Crystal record: Na4AsBr (I4/mmm)

This crystal was modelled from Na4BiBr (I4/mmm; itself a randomly generated crystal) by replacing Bi by As.

Structure relaxed by PBE in the program VASP. Relaxed separately: the machine-learned potential PET-OMAD-S and revPBE (GPAW).

Computing times, on virtual CPUs of a shared server
Method | k-points | One run
PBE (VASP) | 5×5×5 | not given
revPBE (GPAW) | 5×5×5 | 73 s on 2 CPUs
r2SCAN (GPAW) | 5×5×5 | 2.3 min on 2 CPUs
PET-OMAD-S | n/a | under 1 s on 1 CPU
One run is the wall time to compute the 6-atom cell from scratch, at fixed geometry with those k-points, plus any analysis of its bands, orbitals and charges, which differs between methods.

The formation energy's elemental references include the Br2 molecule.

{"space_group": "I4/mmm (No. 139)", "abc_angstrom": [6.695, 6.695, 7.799], "angles": [90, 90, 90], "sites": [["Na", "8f", 0.25, 0.25, 0.25], ["Br", "2a", 0, 0, 0], ["As", "2b", 0, 0, 0.5]]}

Formation energy (eV/atom): PBE gives −0.666, PET-OMAD-S gives −0.656
Volume per atom (Å³): PBE gives 29.13, PET-OMAD-S gives 28.22, revPBE gives 30.64
Bulk modulus (GPa): PBE gives 18, PET-OMAD-S gives 20
Highest TO phonon at Γ (cm⁻¹): PBE gives 196, PET-OMAD-S gives 202

It has no band gap in PBE.

At 0 K, PBE finds a vibration that is very soft or unstable.